Relaxed structures: Fm-3m NaCl(110) on Pnnm InS(101)

6 cells of NaCl(110) on 2 of InS(101), with [001] along [010]; the film is strained by +1.6% and −3.6% in the plane and +0.3% along its normal. The learned potential PET-MAD placed the film on the substrate, for up to three pairs of terminations. DFT then relaxed up to 6 Å on each side of the interface, with the rest of the substrate held and the rest of the film rigid, and the same atoms of each slab alone.

The interface (60 Cl, 64 In, 60 Na and 64 S atoms), relaxed in r2SCAN+rVV10:
248
Lattice="0 10.6999 0 -11.9627 0 0 0 0 56" pbc="T T F"
S -11.367 3.794 7.322
S -5.385 3.794 7.322
S -8.375 1.556 7.364
S -2.394 1.556 7.364
S -11.225 7.026 7.433
S -5.244 7.026 7.433
S -8.235 9.033 7.436
S -2.253 9.033 7.436
In -8.689 6.56 7.571
In -2.707 6.56 7.571
In -11.68 9.495 7.565
In -5.698 9.495 7.565
In -10.829 1.46 7.733
In -4.848 1.46 7.733
In -7.83 3.897 7.73
In -1.849 3.897 7.73
In -11.528 6.563 9.962
In -5.547 6.563 9.962
In -8.534 9.486 9.97
In -2.552 9.486 9.97
S -11.201 1.569 10.329
S -5.22 1.569 10.329
S -8.207 3.79 10.33
S -2.225 3.79 10.33
S -8.094 7.008 10.338
S -2.113 7.008 10.338
S -11.085 9.044 10.335
S -5.103 9.044 10.335
In -7.757 1.359 10.621
In -1.776 1.359 10.621
In -10.74 3.999 10.632
In -4.759 3.999 10.632
In -8.283 6.625 12.895
In -2.302 6.625 12.895
In -11.274 9.425 12.895
In -5.293 9.425 12.895
S -7.926 1.636 13.21
S -1.945 1.636 13.21
S -10.917 3.714 13.21
S -4.936 3.714 13.21
S -10.79 6.986 13.321
S -4.809 6.986 13.321
S -7.8 9.064 13.321
S -1.818 9.064 13.321
In -10.434 1.275 13.636
In -4.452 1.275 13.636
In -7.443 4.075 13.636
In -1.461 4.075 13.636
In -10.898 6.625 15.862
In -4.916 6.625 15.862
In -7.907 9.425 15.862
In -1.925 9.425 15.862
S -10.541 1.636 16.176
S -4.559 1.636 16.176
S -7.55 3.714 16.176
S -1.569 3.714 16.176
S -7.423 6.986 16.288
S -1.442 6.986 16.288
S -10.414 9.064 16.288
S -4.433 9.064 16.288
In -7.067 1.275 16.603
In -1.085 1.275 16.603
In -10.057 4.075 16.603
In -4.076 4.075 16.603
In -7.53 6.625 18.829
In -1.549 6.625 18.829
In -10.521 9.425 18.829
In -4.54 9.425 18.829
S -7.174 1.636 19.143
S -1.192 1.636 19.143
S -10.165 3.714 19.143
S -4.183 3.714 19.143
S -10.037 6.986 19.255
S -4.056 6.986 19.255
S -7.047 9.064 19.255
S -1.065 9.064 19.255
In -9.681 1.275 19.569
In -3.7 1.275 19.569
In -6.69 4.075 19.569
In -0.709 4.075 19.569
In -10.145 6.625 21.796
In -4.163 6.625 21.796
In -7.154 9.425 21.796
In -1.173 9.425 21.796
S -9.788 1.636 22.11
S -3.807 1.636 22.11
S -6.797 3.714 22.11
S -0.816 3.714 22.11
S -6.67 6.986 22.222
S -0.689 6.986 22.222
S -9.661 9.064 22.222
S -3.68 9.064 22.222
In -6.314 1.275 22.536
In -0.333 1.275 22.536
In -9.305 4.075 22.536
In -3.323 4.075 22.536
In -3.878 9.371 24.738
In -9.846 9.359 24.753
In -6.797 6.686 24.892
In -0.841 6.695 24.909
S -6.416 9.165 25.017
S -0.439 9.169 24.974
S -6.497 1.63 25.092
S -0.52 1.626 25.072
S -9.484 3.654 25.077
S -3.501 3.671 25.112
S -9.344 6.941 25.097
S -3.373 6.992 25.262
In -0.068 4.076 25.389
In -9.025 1.185 25.498
In -3.034 1.194 25.501
In -6.042 4.069 25.496
In -0.725 9.292 27.53
In -6.775 9.329 27.574
In -8.861 4.104 27.744
In -9.681 6.746 27.694
S -0.21 6.902 27.744
In -2.848 4.15 27.772
In -3.765 6.783 27.896
S -6.253 6.949 27.86
S -9.343 1.658 27.999
S -3.248 1.666 28.007
S -0.339 3.654 28.011
In -11.871 1.17 28.132
S -6.332 3.59 28.117
S -9.194 9.098 28.17
In -5.735 1.123 28.253
S -3.032 9.018 28.579
Cl -0.663 0.962 30.777
Cl -5.062 0.985 30.866
Cl -8.883 6.147 30.89
Na -1.042 8.841 30.921
Na -4.752 8.929 30.931
Na -4.984 3.693 30.969
Na -0.774 3.668 31.005
Cl -4.72 6.282 30.972
Na -8.88 8.91 30.97
Cl -0.908 6.238 31.11
Cl -8.778 0.889 31.176
Na -8.818 3.5 31.227
Na -2.841 0.93 32.83
Cl -2.88 3.549 32.809
Na -6.83 6.273 32.803
Cl -6.808 8.923 32.841
Na -10.793 0.884 32.935
Na -10.84 6.258 32.871
Na -2.846 6.267 32.936
Cl -10.888 8.928 32.858
Cl -2.876 9 32.913
Na -6.867 0.896 33.001
Cl -10.851 3.565 32.973
Cl -6.807 3.6 32.977
Cl -0.875 0.915 34.845
Cl -8.839 0.907 34.947
Cl -4.83 0.915 34.86
Na -8.839 3.595 34.942
Na -4.823 3.594 34.909
Na -0.887 3.592 34.899
Cl -8.83 6.267 34.856
Cl -4.848 6.263 34.883
Cl -0.869 6.259 34.921
Na -8.845 8.931 34.86
Na -4.861 8.932 34.897
Na -0.861 8.932 34.892
Na -10.832 0.913 36.864
Na -6.844 0.913 36.864
Na -2.857 0.913 36.864
Cl -10.832 3.588 36.864
Cl -6.844 3.588 36.864
Cl -2.857 3.588 36.864
Na -10.832 6.263 36.864
Na -6.844 6.263 36.864
Na -2.857 6.263 36.864
Cl -10.832 8.938 36.864
Cl -6.844 8.938 36.864
Cl -2.857 8.938 36.864
Cl -8.838 0.913 38.831
Cl -4.85 0.913 38.831
Cl -0.863 0.913 38.831
Na -8.838 3.588 38.831
Na -4.85 3.588 38.831
Na -0.863 3.588 38.831
Cl -8.838 6.263 38.831
Cl -4.85 6.263 38.831
Cl -0.863 6.263 38.831
Na -8.838 8.938 38.831
Na -4.85 8.938 38.831
Na -0.863 8.938 38.831
Na -10.832 0.913 40.799
Na -6.844 0.913 40.799
Na -2.857 0.913 40.799
Cl -10.832 3.588 40.799
Cl -6.844 3.588 40.799
Cl -2.857 3.588 40.799
Na -10.832 6.263 40.799
Na -6.844 6.263 40.799
Na -2.857 6.263 40.799
Cl -10.832 8.938 40.799
Cl -6.844 8.938 40.799
Cl -2.857 8.938 40.799
Cl -8.838 0.913 42.767
Cl -4.85 0.913 42.767
Cl -0.863 0.913 42.767
Na -8.838 3.588 42.767
Na -4.85 3.588 42.767
Na -0.863 3.588 42.767
Cl -8.838 6.263 42.767
Cl -4.85 6.263 42.767
Cl -0.863 6.263 42.767
Na -8.838 8.938 42.767
Na -4.85 8.938 42.767
Na -0.863 8.938 42.767
Na -10.834 0.913 44.698
Na -6.847 0.913 44.698
Na -2.859 0.913 44.698
Na -10.834 6.263 44.698
Na -6.847 6.263 44.698
Na -2.859 6.263 44.698
Cl -10.829 3.587 44.752
Cl -6.842 3.587 44.752
Cl -2.854 3.587 44.752
Cl -10.829 8.937 44.752
Cl -6.842 8.937 44.752
Cl -2.854 8.937 44.752
Cl -8.839 0.913 46.666
Cl -4.852 0.913 46.666
Cl -0.864 0.913 46.666
Cl -8.839 6.263 46.666
Cl -4.852 6.263 46.666
Cl -0.864 6.263 46.666
Na -8.832 3.588 46.787
Na -4.844 3.588 46.787
Na -0.857 3.588 46.787
Na -8.832 8.938 46.787
Na -4.844 8.938 46.787
Na -0.857 8.938 46.787
Na -10.836 0.913 48.482
Na -6.849 0.913 48.482
Na -2.861 0.913 48.482
Na -10.836 6.263 48.482
Na -6.849 6.263 48.482
Na -2.861 6.263 48.482
Cl -10.826 3.587 48.705
Cl -6.839 3.587 48.705
Cl -2.851 3.587 48.705
Cl -10.826 8.937 48.705
Cl -6.839 8.937 48.705
Cl -2.851 8.937 48.705

The strained slab of Fm-3m NaCl(110) alone (60 Cl and 60 Na atoms), relaxed in r2SCAN+rVV10:
120
Lattice="0 10.6999 0 -11.9627 0 0 0 0 32" pbc="T T F"
Cl -8.831 0.92 7.109
Cl -4.843 0.919 7.106
Cl -0.857 0.927 7.11
Cl -8.832 6.274 7.113
Cl -4.842 6.27 7.106
Cl -0.853 6.276 7.107
Na -8.835 3.6 7.331
Na -4.842 3.595 7.337
Na -0.86 3.604 7.33
Na -4.85 8.945 7.326
Na -8.838 8.954 7.331
Na -0.862 8.952 7.329
Na -10.829 0.927 9.027
Na -6.835 0.922 9.025
Na -2.853 0.925 9.027
Na -10.822 6.276 9.028
Na -6.835 6.271 9.023
Na -2.849 6.277 9.022
Cl -2.854 3.6 9.147
Cl -6.839 8.946 9.148
Cl -2.854 8.949 9.149
Cl -10.831 8.951 9.149
Cl -10.827 3.598 9.15
Cl -6.836 3.596 9.151
Cl -8.833 0.925 11.067
Cl -4.845 0.924 11.07
Cl -0.859 0.924 11.069
Na -8.836 3.6 11.126
Na -4.846 3.601 11.123
Na -0.859 3.599 11.12
Cl -8.833 6.275 11.071
Cl -4.844 6.274 11.068
Cl -0.857 6.274 11.068
Na -0.861 8.949 11.12
Na -8.832 8.952 11.122
Na -4.846 8.951 11.12
Na -10.826 0.925 13.053
Na -6.839 0.925 13.053
Na -2.851 0.925 13.053
Cl -10.826 3.6 13.053
Cl -6.839 3.6 13.053
Cl -2.851 3.6 13.053
Na -10.826 6.275 13.053
Na -6.839 6.275 13.053
Na -2.851 6.275 13.053
Cl -10.826 8.95 13.053
Cl -6.839 8.95 13.053
Cl -2.851 8.95 13.053
Cl -8.833 0.925 15.021
Cl -4.845 0.925 15.021
Cl -0.858 0.925 15.021
Na -8.833 3.6 15.021
Na -4.845 3.6 15.021
Na -0.858 3.6 15.021
Cl -8.833 6.275 15.021
Cl -4.845 6.275 15.021
Cl -0.858 6.275 15.021
Na -8.833 8.95 15.021
Na -4.845 8.95 15.021
Na -0.858 8.95 15.021
Na -10.826 0.925 16.989
Na -6.839 0.925 16.989
Na -2.851 0.925 16.989
Cl -10.826 3.6 16.989
Cl -6.839 3.6 16.989
Cl -2.851 3.6 16.989
Na -10.826 6.275 16.989
Na -6.839 6.275 16.989
Na -2.851 6.275 16.989
Cl -10.826 8.95 16.989
Cl -6.839 8.95 16.989
Cl -2.851 8.95 16.989
Cl -8.833 0.925 18.956
Cl -4.845 0.925 18.956
Cl -0.858 0.925 18.956
Na -8.833 3.6 18.956
Na -4.845 3.6 18.956
Na -0.858 3.6 18.956
Cl -8.833 6.275 18.956
Cl -4.845 6.275 18.956
Cl -0.858 6.275 18.956
Na -8.833 8.95 18.956
Na -4.845 8.95 18.956
Na -0.858 8.95 18.956
Na -10.829 0.925 20.887
Na -6.842 0.925 20.887
Na -2.854 0.925 20.887
Cl -10.824 3.6 20.942
Cl -6.837 3.6 20.942
Cl -2.849 3.6 20.942
Na -10.829 6.276 20.887
Na -6.842 6.276 20.887
Na -2.854 6.276 20.887
Cl -10.824 8.95 20.942
Cl -6.837 8.95 20.942
Cl -2.849 8.95 20.942
Cl -8.834 0.925 22.856
Cl -4.847 0.925 22.856
Cl -0.859 0.925 22.856
Cl -8.834 6.275 22.856
Cl -4.847 6.275 22.856
Cl -0.859 6.275 22.856
Na -8.827 3.6 22.977
Na -4.839 3.6 22.977
Na -0.852 3.6 22.977
Na -8.827 8.95 22.977
Na -4.839 8.95 22.977
Na -0.852 8.95 22.977
Na -10.831 0.926 24.672
Na -6.844 0.926 24.672
Na -2.856 0.926 24.672
Na -10.831 6.276 24.672
Na -6.844 6.276 24.672
Na -2.856 6.276 24.672
Cl -10.821 3.599 24.895
Cl -6.834 3.599 24.895
Cl -2.846 3.599 24.895
Cl -10.821 8.95 24.895
Cl -6.834 8.95 24.895
Cl -2.846 8.95 24.895
